Relaxed crystal structures

ZrTi (P-6m2), relaxed in r2SCAN:
{"group": "P-6m2", "cell": {"a": 3.109, "c": 4.895}, "sites": [["Zr", "1a", 0, 0, 0], ["Ti", "1d", "1/3", "2/3", 0.5]]}

ZrV (Pm-3m), relaxed in r2SCAN:
{"group": "Pm-3m", "cell": {"a": 3.394}, "sites": [["Zr", "1a", 0, 0, 0], ["V", "1b", 0.5, 0.5, 0.5]]}

ZrTi (P-6m2), relaxed in r2SCAN:
{"group": "P-6m2", "cell": {"a": 4.845, "c": 6.06}, "sites": [["Zr", "2g", 0, 0, 0.2448], ["Ti", "1c", "1/3", "2/3", 0], ["Ti", "1e", "2/3", "1/3", 0], ["Ti", "1d", "1/3", "2/3", 0.5], ["Zr", "1f", "2/3", "1/3", 0.5]]}

ZrTi (Amm2), relaxed in r2SCAN:
{"group": "Amm2", "cell": {"a": 4.81, "b": 15.96, "c": 5.312}, "sites": [["Zr", "2a", 0, 0, 0], ["Zr", "4d", 0, 0.1936, 0.0352], ["Zr", "4e", 0.5, 0.1883, 0.6546], ["Ti", "2b", 0.5, 0, 0.6533], ["Ti", "4d", 0, 0.0911, 0.5007], ["Ti", "4e", 0.5, 0.0937, 0.1826]]}

ZrTi (Pmma), relaxed in r2SCAN:
{"group": "Pmma", "cell": {"a": 4.873, "b": 3.13, "c": 5.344}, "sites": [["Zr", "2f", 0.25, 0.5, 0.8175], ["Ti", "2e", 0.25, 0, 0.3383]]}

ZrTi (Pmmn), relaxed in r2SCAN:
{"group": "Pmmn", "origin": 1, "cell": {"a": 3.125, "b": 4.933, "c": 5.339}, "sites": [["Ti", "2a", 0, 0, 0.9238], ["Zr", "2b", 0, 0.5, 0.5882]]}

ZrNi (Cmcm), relaxed in PBEsol:
{"group": "Cmcm", "cell": {"a": 3.256, "b": 9.875, "c": 4.019}, "sites": [["Zr", "4c", 0, 0.3611, 0.25], ["Ni", "4c", 0, 0.0828, 0.25]]}

ZrTi (Pmma), relaxed in PBEsol:
{"group": "Pmma", "cell": {"a": 4.839, "b": 3.085, "c": 5.249}, "sites": [["Zr", "2f", 0.25, 0.5, 0.8161], ["Ti", "2e", 0.25, 0, 0.3354]]}
